Relaxed crystal structures

Pd15VSe32 (P-1), relaxed in r2SCAN:
{"group": "P-1", "cell": {"a": 10.622, "b": 10.728, "c": 10.999, "alpha": 111.76, "beta": 110.27, "gamma": 101.83}, "sites": [["Pd", "1a", 0, 0, 0], ["Pd", "1e", 0.5, 0.5, 0], ["Pd", "1f", 0.5, 0, 0.5], ["Pd", "2i", 0.1244, 0.3758, 0.0035], ["Pd", "2i", 0.1257, 0.8766, 0.5006], ["Pd", "2i", 0.2506, 0.2505, 0.504], ["Pd", "2i", 0.251, 0.7497, 0.0004], ["Pd", "2i", 0.3718, 0.1261, 1], ["Pd", "2i", 0.3765, 0.6306, 0.5039], ["V", "1g", 0, 0.5, 0.5], ["Se", "2i", 0.0079, 0.0474, 0.3587], ["Se", "2i", 0.0527, 0.5056, 0.8622], ["Se", "2i", 0.0775, 0.3629, 0.6443], ["Se", "2i", 0.1187, 0.8247, 0.142], ["Se", "2i", 0.1306, 0.9267, 0.8566], ["Se", "2i", 0.1755, 0.3906, 0.3757], ["Se", "2i", 0.1926, 0.2458, 0.1446], ["Se", "2i", 0.2486, 0.711, 0.6505], ["Se", "2i", 0.2567, 0.7992, 0.3578], ["Se", "2i", 0.3, 0.2577, 0.8616], ["Se", "2i", 0.327, 0.1184, 0.6422], ["Se", "2i", 0.3679, 0.5751, 0.1429], ["Se", "2i", 0.3849, 0.6766, 0.8591], ["Se", "2i", 0.4226, 0.1298, 0.3596], ["Se", "2i", 0.446, 0.9929, 0.1378], ["Se", "2i", 0.4948, 0.4494, 0.6424]]}

Pd15TcSe32 (P-1), relaxed in r2SCAN:
{"group": "P-1", "cell": {"a": 10.347, "b": 10.669, "c": 11.117, "alpha": 111.69, "beta": 110.13, "gamma": 100.98}, "sites": [["Pd", "1a", 0, 0, 0], ["Pd", "1e", 0.5, 0.5, 0], ["Pd", "1f", 0.5, 0, 0.5], ["Pd", "2i", 0.1259, 0.3717, 0.9991], ["Pd", "2i", 0.1262, 0.8749, 0.4985], ["Pd", "2i", 0.252, 0.7501, 0.0023], ["Pd", "2i", 0.2525, 0.253, 0.5048], ["Pd", "2i", 0.3677, 0.1262, 0.9984], ["Pd", "2i", 0.3707, 0.6319, 0.5071], ["Tc", "1g", 0, 0.5, 0.5], ["Se", "2i", 0.0097, 0.0498, 0.3602], ["Se", "2i", 0.05, 0.509, 0.8671], ["Se", "2i", 0.0726, 0.3694, 0.6441], ["Se", "2i", 0.118, 0.8293, 0.1442], ["Se", "2i", 0.1274, 0.9203, 0.8518], ["Se", "2i", 0.1638, 0.3955, 0.3828], ["Se", "2i", 0.2025, 0.2365, 0.1313], ["Se", "2i", 0.2433, 0.7119, 0.6565], ["Se", "2i", 0.2577, 0.7968, 0.3548], ["Se", "2i", 0.2964, 0.2579, 0.8577], ["Se", "2i", 0.3296, 0.1165, 0.6389], ["Se", "2i", 0.3676, 0.5745, 0.1457], ["Se", "2i", 0.3873, 0.6723, 0.8614], ["Se", "2i", 0.4235, 0.1315, 0.3599], ["Se", "2i", 0.4496, 0.9921, 0.1358], ["Se", "2i", 0.498, 0.4526, 0.6404]]}

CoPd15Se32 (P-1), relaxed in r2SCAN:
{"group": "P-1", "cell": {"a": 10.638, "b": 10.706, "c": 10.946, "alpha": 111.13, "beta": 110.79, "gamma": 102.26}, "sites": [["Co", "1a", 0, 0, 0], ["Pd", "1e", 0.5, 0.5, 0], ["Pd", "1f", 0.5, 0, 0.5], ["Pd", "1g", 0, 0.5, 0.5], ["Pd", "2i", 0.1241, 0.8756, 0.4997], ["Pd", "2i", 0.1258, 0.3734, 0.0015], ["Pd", "2i", 0.25, 0.7498, 0.0009], ["Pd", "2i", 0.2509, 0.2509, 0.5008], ["Pd", "2i", 0.3716, 0.1255, 0.0005], ["Pd", "2i", 0.3753, 0.6275, 0.5014], ["Se", "2i", 0.0065, 0.5483, 0.8588], ["Se", "2i", 0.0495, 0.0076, 0.359], ["Se", "2i", 0.0711, 0.8731, 0.1354], ["Se", "2i", 0.1193, 0.326, 0.6427], ["Se", "2i", 0.1325, 0.4269, 0.3592], ["Se", "2i", 0.1718, 0.8834, 0.8644], ["Se", "2i", 0.1962, 0.7458, 0.6431], ["Se", "2i", 0.2337, 0.1945, 0.1383], ["Se", "2i", 0.2568, 0.2986, 0.8588], ["Se", "2i", 0.2983, 0.7573, 0.3591], ["Se", "2i", 0.3256, 0.6182, 0.1411], ["Se", "2i", 0.3684, 0.0761, 0.6418], ["Se", "2i", 0.3803, 0.1725, 0.3576], ["Se", "2i", 0.4261, 0.632, 0.8592], ["Se", "2i", 0.4514, 0.495, 0.6409], ["Se", "2i", 0.495, 0.9495, 0.1408]]}

PdSe2 (C2/c), relaxed in HSEsol:
{"group": "C2/c", "cell": {"a": 10.739, "b": 4.169, "c": 6.629, "beta": 125.38}, "sites": [["Pd", "4c", 0.25, 0.25, 0], ["Se", "8f", 0.1087, 0.1602, 0.5551]]}

FePd15Se32 (P-1), relaxed in r2SCAN:
{"group": "P-1", "cell": {"a": 10.62, "b": 10.702, "c": 10.967, "alpha": 111.11, "beta": 110.71, "gamma": 102.22}, "sites": [["Fe", "1a", 0, 0, 0], ["Pd", "1e", 0.5, 0.5, 0], ["Pd", "1f", 0.5, 0, 0.5], ["Pd", "1g", 0, 0.5, 0.5], ["Pd", "2i", 0.1244, 0.8753, 0.4997], ["Pd", "2i", 0.1254, 0.3741, 0.0007], ["Pd", "2i", 0.2504, 0.7502, 0.001], ["Pd", "2i", 0.2511, 0.2509, 0.5011], ["Pd", "2i", 0.3713, 0.1256, 0.0004], ["Pd", "2i", 0.3741, 0.6268, 0.5004], ["Se", "2i", 0.007, 0.5485, 0.8589], ["Se", "2i", 0.0497, 0.0079, 0.36], ["Se", "2i", 0.0733, 0.8711, 0.1383], ["Se", "2i", 0.1189, 0.3262, 0.6424], ["Se", "2i", 0.1314, 0.426, 0.3583], ["Se", "2i", 0.1707, 0.8834, 0.8643], ["Se", "2i", 0.1971, 0.745, 0.6421], ["Se", "2i", 0.2371, 0.1973, 0.142], ["Se", "2i", 0.2566, 0.2988, 0.8583], ["Se", "2i", 0.2981, 0.7571, 0.3588], ["Se", "2i", 0.3259, 0.6183, 0.1408], ["Se", "2i", 0.3685, 0.0759, 0.6423], ["Se", "2i", 0.3823, 0.173, 0.3597], ["Se", "2i", 0.4259, 0.6321, 0.8595], ["Se", "2i", 0.451, 0.4949, 0.6406], ["Se", "2i", 0.4956, 0.9503, 0.1408]]}

Pd15TiSe32 (P1), relaxed in r2SCAN:
{"group": "P1", "cell": {"a": 10.49, "b": 11.623, "c": 11.08, "alpha": 72.15, "beta": 69.59, "gamma": 112.55}, "sites": [["Ti", "1a", 0.0847, 0.0524, 0.6832], ["Pd", "1a", 0.1257, 0.3152, 0.9395], ["Pd", "1a", 0.8718, 0.4397, 0.815], ["Pd", "1a", 0.8757, 0.6856, 0.063], ["Pd", "1a", 0.6243, 0.812, 0.9428], ["Pd", "1a", 0.624, 0.0621, 0.1884], ["Pd", "1a", 0.375, 0.1873, 0.0605], ["Pd", "1a", 0.3759, 0.4374, 0.3119], ["Pd", "1a", 0.1268, 0.5628, 0.1875], ["Pd", "1a", 0.1271, 0.8154, 0.437], ["Pd", "1a", 0.8723, 0.9342, 0.312], ["Pd", "1a", 0.8886, 0.1943, 0.5623], ["Pd", "1a", 0.6308, 0.3128, 0.4361], ["Pd", "1a", 0.618, 0.5576, 0.6852], ["Pd", "1a", 0.3771, 0.6864, 0.5625], ["Pd", "1a", 0.3741, 0.9372, 0.8136], ["Se", "1a", 0.0975, 0.2847, 0.6265], ["Se", "1a", 0.9151, 0.2406, 0.8758], ["Se", "1a", 0.8361, 0.9475, 0.6739], ["Se", "1a", 0.1694, 0.5576, 0.8351], ["Se", "1a", 0.8254, 0.6377, 0.7546], ["Se", "1a", 0.6644, 0.6087, 0.9992], ["Se", "1a", 0.5805, 0.3176, 0.789], ["Se", "1a", 0.9143, 0.9273, 0.9697], ["Se", "1a", 0.5811, 0.0126, 0.8808], ["Se", "1a", 0.4161, 0.9858, 0.1213], ["Se", "1a", 0.3358, 0.6958, 0.9158], ["Se", "1a", 0.6651, 0.305, 0.0855], ["Se", "1a", 0.3364, 0.391, 0.0019], ["Se", "1a", 0.1682, 0.3611, 0.2452], ["Se", "1a", 0.0879, 0.0734, 0.0415], ["Se", "1a", 0.4131, 0.6784, 0.211], ["Se", "1a", 0.0833, 0.7627, 0.13], ["Se", "1a", 0.9175, 0.7353, 0.3719], ["Se", "1a", 0.8356, 0.444, 0.164], ["Se", "1a", 0.1683, 0.0567, 0.3316], ["Se", "1a", 0.8326, 0.1367, 0.2558], ["Se", "1a", 0.6761, 0.1125, 0.498], ["Se", "1a", 0.5799, 0.8176, 0.2902], ["Se", "1a", 0.9223, 0.4323, 0.4586], ["Se", "1a", 0.5863, 0.5134, 0.376], ["Se", "1a", 0.4133, 0.4802, 0.6198], ["Se", "1a", 0.336, 0.1959, 0.4106], ["Se", "1a", 0.6452, 0.7911, 0.5753], ["Se", "1a", 0.3362, 0.8904, 0.5027], ["Se", "1a", 0.166, 0.8623, 0.7449], ["Se", "1a", 0.086, 0.5753, 0.5442], ["Se", "1a", 0.418, 0.1791, 0.7056]]}

MnPd15Se32 (P-1), relaxed in r2SCAN:
{"group": "P-1", "cell": {"a": 10.652, "b": 10.703, "c": 11.003, "alpha": 111.49, "beta": 110.52, "gamma": 101.94}, "sites": [["Mn", "1a", 0, 0, 0], ["Pd", "1e", 0.5, 0.5, 0], ["Pd", "1f", 0.5, 0, 0.5], ["Pd", "1g", 0, 0.5, 0.5], ["Pd", "2i", 0.1243, 0.8759, 0.5021], ["Pd", "2i", 0.1253, 0.3765, 0.0008], ["Pd", "2i", 0.2506, 0.2501, 0.5001], ["Pd", "2i", 0.2506, 0.7495, 0.0028], ["Pd", "2i", 0.3727, 0.6253, 0.4999], ["Pd", "2i", 0.3768, 0.1281, 0.0016], ["Se", "2i", 0.0073, 0.5473, 0.8584], ["Se", "2i", 0.0508, 0.0064, 0.361], ["Se", "2i", 0.0789, 0.8626, 0.1452], ["Se", "2i", 0.1187, 0.3251, 0.6414], ["Se", "2i", 0.1305, 0.4252, 0.3576], ["Se", "2i", 0.1777, 0.8853, 0.8675], ["Se", "2i", 0.1968, 0.744, 0.6414], ["Se", "2i", 0.2498, 0.2098, 0.148], ["Se", "2i", 0.2564, 0.2999, 0.8584], ["Se", "2i", 0.2999, 0.7572, 0.3611], ["Se", "2i", 0.3264, 0.618, 0.142], ["Se", "2i", 0.3679, 0.0759, 0.6419], ["Se", "2i", 0.3842, 0.1764, 0.3594], ["Se", "2i", 0.4226, 0.6305, 0.86], ["Se", "2i", 0.4476, 0.4931, 0.6392], ["Se", "2i", 0.4942, 0.9496, 0.1426]]}

CuPd16Se31 (P1), relaxed in r2SCAN:
{"group": "P1", "cell": {"a": 10.526, "b": 11.522, "c": 10.962, "alpha": 72.78, "beta": 69.33, "gamma": 112.99}, "sites": [["Pd", "1a", 0.125, 0.0625, 0.6875], ["Pd", "1a", 0.1415, 0.3164, 0.9347], ["Pd", "1a", 0.8915, 0.4397, 0.8133], ["Pd", "1a", 0.8893, 0.6897, 0.0646], ["Pd", "1a", 0.6371, 0.8129, 0.9436], ["Pd", "1a", 0.6401, 0.0654, 0.1901], ["Pd", "1a", 0.387, 0.189, 0.0654], ["Pd", "1a", 0.3793, 0.4338, 0.3242], ["Pd", "1a", 0.138, 0.5645, 0.1918], ["Pd", "1a", 0.1417, 0.8154, 0.4404], ["Pd", "1a", 0.8879, 0.9384, 0.3147], ["Pd", "1a", 0.9005, 0.1926, 0.5704], ["Pd", "1a", 0.6416, 0.3137, 0.4404], ["Pd", "1a", 0.6338, 0.5624, 0.6911], ["Pd", "1a", 0.3944, 0.6943, 0.5637], ["Pd", "1a", 0.3882, 0.9393, 0.8157], ["Cu", "1a", 0.1493, 0.3133, 0.6056], ["Se", "1a", 0.9521, 0.2488, 0.8448], ["Se", "1a", 0.8574, 0.9515, 0.6733], ["Se", "1a", 0.1803, 0.5594, 0.8363], ["Se", "1a", 0.8429, 0.6383, 0.7572], ["Se", "1a", 0.6785, 0.6114, 1.0014], ["Se", "1a", 0.5944, 0.3209, 0.7925], ["Se", "1a", 0.9252, 0.9322, 0.9644], ["Se", "1a", 0.5996, 0.0174, 0.8796], ["Se", "1a", 0.4315, 0.9885, 0.1246], ["Se", "1a", 0.3477, 0.6966, 0.9183], ["Se", "1a", 0.682, 0.3072, 0.0864], ["Se", "1a", 0.3431, 0.3892, 0.0092], ["Se", "1a", 0.1712, 0.3577, 0.2585], ["Se", "1a", 0.0968, 0.0716, 0.0404], ["Se", "1a", 0.4246, 0.6804, 0.2167], ["Se", "1a", 0.0978, 0.7671, 0.131], ["Se", "1a", 0.9293, 0.736, 0.3771], ["Se", "1a", 0.8498, 0.4467, 0.1667], ["Se", "1a", 0.1776, 0.0569, 0.3376], ["Se", "1a", 0.851, 0.143, 0.2539], ["Se", "1a", 0.69, 0.1156, 0.501], ["Se", "1a", 0.6005, 0.8229, 0.2906], ["Se", "1a", 0.9338, 0.4316, 0.4659], ["Se", "1a", 0.5985, 0.5148, 0.3778], ["Se", "1a", 0.4218, 0.4835, 0.6237], ["Se", "1a", 0.3413, 0.1952, 0.4201], ["Se", "1a", 0.6799, 0.8075, 0.587], ["Se", "1a", 0.3529, 0.8959, 0.5044], ["Se", "1a", 0.18, 0.865, 0.7506], ["Se", "1a", 0.1042, 0.5733, 0.5418], ["Se", "1a", 0.4274, 0.1814, 0.7121]]}

Pd15ReSe32 (P-1), relaxed in r2SCAN:
{"group": "P-1", "cell": {"a": 10.292, "b": 10.651, "c": 11.154, "alpha": 111.56, "beta": 110.15, "gamma": 100.84}, "sites": [["Pd", "1a", 0, 0, 0], ["Pd", "1e", 0.5, 0.5, 0], ["Pd", "1f", 0.5, 0, 0.5], ["Pd", "2i", 0.1261, 0.3709, 0.9982], ["Pd", "2i", 0.1263, 0.8746, 0.4985], ["Pd", "2i", 0.252, 0.7502, 0.0031], ["Pd", "2i", 0.2528, 0.253, 0.5046], ["Pd", "2i", 0.3674, 0.1253, 0.9971], ["Pd", "2i", 0.3694, 0.6322, 0.5079], ["Re", "1g", 0, 0.5, 0.5], ["Se", "2i", 0.01, 0.0498, 0.3603], ["Se", "2i", 0.0488, 0.51, 0.8685], ["Se", "2i", 0.072, 0.371, 0.6443], ["Se", "2i", 0.1179, 0.8304, 0.1448], ["Se", "2i", 0.1266, 0.9188, 0.8509], ["Se", "2i", 0.161, 0.3962, 0.3838], ["Se", "2i", 0.2048, 0.2341, 0.1279], ["Se", "2i", 0.2415, 0.7118, 0.6574], ["Se", "2i", 0.2579, 0.7965, 0.3546], ["Se", "2i", 0.2959, 0.2576, 0.8566], ["Se", "2i", 0.3304, 0.1161, 0.6384], ["Se", "2i", 0.3676, 0.5743, 0.1462], ["Se", "2i", 0.388, 0.6714, 0.8631], ["Se", "2i", 0.4237, 0.1319, 0.3599], ["Se", "2i", 0.4507, 0.9916, 0.1352], ["Se", "2i", 0.4985, 0.4532, 0.6397]]}
